Relaxed surfaces of TiGeSi (Cmcm)

Miller indices refer to the conventional cell with roughly a = 3.6 Å, b = 14.1 Å, c = 3.6 Å. A slab's termination, or an adsorbate's site, needn't be the most stable one. Unless it was free, the lattice is the bulk crystal's, which may come from another functional.

A (131) slab (8 Ge, 8 Si and 8 Ti atoms), relaxed in RPBE:
24
Lattice="5.1498 0 0 -1.3239 8.0908 0 0 0 21.8349" pbc="T T F"
Ge 0.604 1.834 7.147
Ge 0.655 7.719 7.315
Si -0.67 4.679 7.547
Si 1.951 4.666 7.562
Ti 3.239 7.109 7.552
Ti 3.206 2.282 7.79
Ge 3.226 0.388 9.595
Ti 0.65 5.865 9.648
Si 1.942 3.45 9.792
Si 4.52 3.444 9.773
Ti 0.689 1.048 9.86
Ge 3.231 6.243 9.934
Ge -0.681 7.481 11.9
Si 1.932 2.183 12.043
Ti 3.186 4.584 11.975
Si 4.504 2.189 12.062
Ge 0.649 5.245 12.24
Ti 1.9 7.859 12.187
Ti 0.668 3.351 14.045
Si 1.923 0.966 14.273
Si 4.544 0.954 14.288
Ti -0.689 6.614 14.283
Ge 1.895 6.004 14.52
Ge 3.271 3.799 14.688

A (131) slab with OH added as an adsorbate (16 Ge, 1 H, 1 O, 16 Si and 16 Ti atoms), relaxed in RPBE with the first 24 atoms held:
50
Lattice="3.8259 8.0908 0 -10.2996 0 0 0 0 21.8349" pbc="T T F"
Ge -4.546 1.834 5.897
Ge 0.604 1.834 5.897
Ge -4.494 7.719 6.065
Ge 0.655 7.719 6.065
Si -5.82 4.679 6.297
Si -3.198 4.666 6.312
Si -0.67 4.679 6.297
Si 1.951 4.666 6.312
Ti -1.911 7.109 6.302
Ti 3.239 7.109 6.302
Ti -7.093 2.282 6.54
Ti -1.943 2.282 6.54
Ge -7.074 0.388 8.345
Ge -1.924 0.388 8.345
Ti -4.5 5.865 8.398
Ti 0.65 5.865 8.398
Si -8.357 3.45 8.542
Si -5.78 3.444 8.523
Si -3.207 3.45 8.542
Si -0.63 3.444 8.523
Ti -9.611 1.048 8.61
Ti -4.461 1.048 8.61
Ge -7.068 6.243 8.684
Ge -1.919 6.243 8.684
Ge -0.678 7.481 10.639
Si -8.369 2.19 10.746
Ti -7.094 4.562 10.737
Ti -1.96 4.589 10.722
Ge -5.834 7.43 10.701
Si -5.787 2.183 10.795
Si -3.216 2.184 10.781
Si -0.639 2.203 10.764
Ge 0.652 5.235 10.95
Ti -3.264 7.857 10.945
Ge -4.514 5.195 10.984
Ti 1.912 7.872 10.983
Ti -4.467 3.32 12.793
Ti 0.678 3.375 12.787
Si -8.336 1.057 12.944
Si -5.743 0.939 13.012
Si -3.222 0.992 13.015
Si -0.611 1.07 12.969
Ti -0.661 6.614 13.014
Ge 1.92 5.906 13.146
Ge -3.204 5.95 13.141
Ti -5.8 6.742 13.355
Ge -7.029 3.621 13.455
Ge -1.867 3.78 13.474
O -5.779 6.878 15.166
H -5.724 7.417 15.964

A (131) slab with OH added as an adsorbate (16 Ge, 1 H, 1 O, 16 Si and 16 Ti atoms), relaxed in RPBE with the first 24 atoms held:
50
Lattice="3.8259 8.0908 0 -10.2996 0 0 0 0 21.8349" pbc="T T F"
Ge -4.546 1.834 5.897
Ge 0.604 1.834 5.897
Ge -4.494 7.719 6.065
Ge 0.655 7.719 6.065
Si -5.82 4.679 6.297
Si -3.198 4.666 6.312
Si -0.67 4.679 6.297
Si 1.951 4.666 6.312
Ti -1.911 7.109 6.302
Ti 3.239 7.109 6.302
Ti -7.093 2.282 6.54
Ti -1.943 2.282 6.54
Ge -7.074 0.388 8.345
Ge -1.924 0.388 8.345
Ti -4.5 5.865 8.398
Ti 0.65 5.865 8.398
Si -8.357 3.45 8.542
Si -5.78 3.444 8.523
Si -3.207 3.45 8.542
Si -0.63 3.444 8.523
Ti -9.611 1.048 8.61
Ti -4.461 1.048 8.61
Ge -7.068 6.243 8.684
Ge -1.919 6.243 8.684
Ge -5.85 7.481 10.648
Si -3.213 2.211 10.736
Ti -7.108 4.584 10.724
Ti -1.962 4.575 10.736
Ge -0.699 7.461 10.68
Si -8.369 2.184 10.78
Si -5.78 2.201 10.781
Si -0.647 2.187 10.819
Ti -3.265 7.876 10.924
Ge -4.5 5.245 10.984
Ge 0.633 5.207 10.951
Ti 1.86 7.883 10.991
Ti -4.435 3.36 12.783
Ti 0.688 3.355 12.793
Si -5.764 0.994 12.928
Si -8.343 0.984 13.019
Si -0.581 0.97 13.037
Ti -5.796 6.641 13.039
Si -3.175 1.062 13.11
Ge 1.975 5.872 13.104
Ti -0.603 6.708 13.142
Ge -3.213 6 13.246
Ge -6.99 3.688 13.455
Ge -1.845 3.8 13.483
O 0.341 8.073 14.576
H 1.186 7.753 14.95
